Relaxed crystal structures

K3PbSb3 (Cm), relaxed in r2SCAN+rVV10:
{"group": "Cm", "cell": {"a": 17.801, "b": 4.344, "c": 6.88, "beta": 94.72}, "sites": [["K", "2a", 0, 0, 0], ["K", "2a", 0.2864, 0, 0.7496], ["K", "2a", 0.5793, 0, 0.4966], ["Pb", "2a", 0.2018, 0, 0.2627], ["Sb", "2a", 0.37, 0, 0.2411], ["Sb", "2a", 0.6606, 0, 0.9851], ["Sb", "2a", 0.9172, 0, 0.4978]]}

K3SbO3 (R3m), relaxed in r2SCAN+rVV10:
{"group": "R3m", "cell": {"a": 7.937, "c": 7.719}, "sites": [["Sb", "3a", 0, 0, 0], ["O", "9b", -0.1252, 0.1252, 0.1201], ["K", "9b", 0.1583, -0.1583, 0.3635]]}

K3O(NO2) (Pmm2), relaxed in r2SCAN+rVV10:
{"group": "Pmm2", "cell": {"a": 5.054, "b": 5.216, "c": 5.12}, "sites": [["O", "1a", 0, 0, 0], ["K", "1a", 0, 0, 0.5018], ["K", "1b", 0, 0.5, 0.0656], ["K", "1c", 0.5, 0, -0.0384], ["N", "1d", 0.5, 0.5, 0.585], ["O", "2h", 0.5, 0.2956, 0.4532]]}

K3O(N3) (P4/mmm), relaxed in r2SCAN+rVV10:
{"group": "P4/mmm", "cell": {"a": 5.17, "c": 5.439}, "sites": [["O", "1a", 0, 0, 0], ["K", "1b", 0, 0, 0.5], ["K", "2f", 0, 0.5, 0], ["N", "1d", 0.5, 0.5, 0.5], ["N", "2h", 0.5, 0.5, 0.2831]]}

K3O(N3) (P4/mbm), relaxed in r2SCAN+rVV10:
{"group": "P4/mbm", "cell": {"a": 7.263, "c": 5.134}, "sites": [["O", "2a", 0, 0, 0], ["K", "2b", 0, 0, 0.5], ["K", "4g", 0.2965, 0.7965, 0], ["N", "2c", 0, 0.5, 0.5], ["N", "4h", 0.1149, 0.6149, 0.5]]}

K3O(N3) (P21/c), relaxed in r2SCAN+rVV10:
{"group": "P2_1/c", "cell": {"a": 5.232, "b": 6.907, "c": 7.549, "beta": 94.93}, "sites": [["K", "2a", 0, 0, 0], ["K", "4e", 0.4672, 0.1972, 0.7049], ["O", "2b", 0.5, 0, 0], ["N", "2c", 0, 0, 0.5], ["N", "4e", 0.1003, 0.0691, 0.3811]]}

K3FeO3 (C2/m), relaxed in r2SCAN+rVV10:
{"group": "C2/m", "cell": {"a": 7.095, "b": 10.923, "c": 6.422, "beta": 102.64}, "sites": [["K", "4g", 0, 0.2629, 0], ["K", "4h", 0, 0.1858, 0.5], ["K", "4i", 0.6254, 0, 0.3545], ["Fe", "4i", 0.1686, 0, 0.1422], ["O", "4i", 0.9016, 0, 0.167], ["O", "8j", 0.2929, 0.1386, 0.2665]]}

K3OsN3 (C2/m), relaxed in r2SCAN+rVV10:
{"group": "C2/m", "cell": {"a": 7.364, "b": 11.099, "c": 6.595, "beta": 102.49}, "sites": [["K", "4g", 0, 0.2768, 0], ["K", "4h", 0, 0.1832, 0.5], ["K", "4i", 0.6237, 0, 0.3524], ["Os", "4i", 0.1631, 0, 0.1385], ["N", "4i", 0.9042, 0, 0.1637], ["N", "8j", 0.2872, 0.1298, 0.2637]]}

K3OsN3 (Cmcm), relaxed in r2SCAN+rVV10:
{"group": "Cmcm", "cell": {"a": 9.128, "b": 11.375, "c": 5.711}, "sites": [["K", "4c", 0, 0.1069, 0.25], ["K", "8g", 0.3028, 0.8864, 0.25], ["Os", "4c", 0, 0.7068, 0.25], ["N", "4c", 0, 0.8615, 0.25], ["N", "8g", 0.1689, 0.6327, 0.25]]}

K3OsN3 (Cmcm), relaxed in r2SCAN:
{"group": "Cmcm", "cell": {"a": 9.227, "b": 11.441, "c": 5.751}, "sites": [["K", "4c", 0, 0.1069, 0.25], ["K", "8g", 0.3018, 0.8864, 0.25], ["Os", "4c", 0, 0.7071, 0.25], ["N", "4c", 0, 0.8611, 0.25], ["N", "8g", 0.167, 0.6333, 0.25]]}

K3OsN3 (R-3c), relaxed in r2SCAN+rVV10:
{"group": "R-3c", "cell": {"a": 7.99, "c": 16.58}, "sites": [["Os", "6a", 0, 0, 0.25], ["N", "18e", 0.22, 0, 0.25], ["K", "18e", 0.581, 0, 0.25]]}

K3NiO3 (C2/m), relaxed in r2SCAN+rVV10:
{"group": "C2/m", "cell": {"a": 7.141, "b": 10.764, "c": 6.309, "beta": 101.46}, "sites": [["K", "4g", 0, 0.2557, 0], ["K", "4h", 0, 0.1817, 0.5], ["K", "4i", 0.6258, 0, 0.3466], ["Ni", "4i", 0.1774, 0, 0.1432], ["O", "4i", 0.9095, 0, 0.1633], ["O", "8j", 0.2961, 0.1379, 0.2689]]}

K3OsN3 (C2/c), relaxed in r2SCAN+rVV10:
{"group": "C2/c", "cell": {"a": 8.982, "b": 7.045, "c": 13.176, "beta": 122.83}, "sites": [["Os", "4e", 0, 0.0384, 0.25], ["N", "4e", 0, 0.2889, 0.25], ["N", "8f", 0.0493, 0.9152, 0.3807], ["K", "4d", 0.25, 0.25, 0.5], ["K", "8f", 0.241, 0.6284, 0.3529]]}

K3O(N3) (Cc), relaxed in r2SCAN+rVV10:
{"group": "Cc", "cell": {"a": 11.829, "b": 7.739, "c": 6.611, "beta": 117.36}, "sites": [["K", "4a", 0, 0.0183, 0], ["K", "4a", 0.0039, 0.4198, 0.6238], ["K", "4a", 0.2512, 0.2455, 0.4933], ["O", "4a", 0.4992, 0.2259, 0.7652], ["N", "4a", 0.2006, 0.1261, 0.8883], ["N", "4a", 0.2473, 0.2533, 0.9907], ["N", "4a", 0.294, 0.3806, 0.0917]]}

K3GaO3 (C2/m), relaxed in r2SCAN+rVV10:
{"group": "C2/m", "cell": {"a": 7.092, "b": 10.935, "c": 6.401, "beta": 102.02}, "sites": [["K", "4g", 0, 0.2599, 0], ["K", "4h", 0, 0.1899, 0.5], ["K", "4i", 0.6265, 0, 0.3518], ["Ga", "4i", 0.1716, 0, 0.1469], ["O", "4i", 0.9031, 0, 0.1592], ["O", "8j", 0.2935, 0.1379, 0.2666]]}
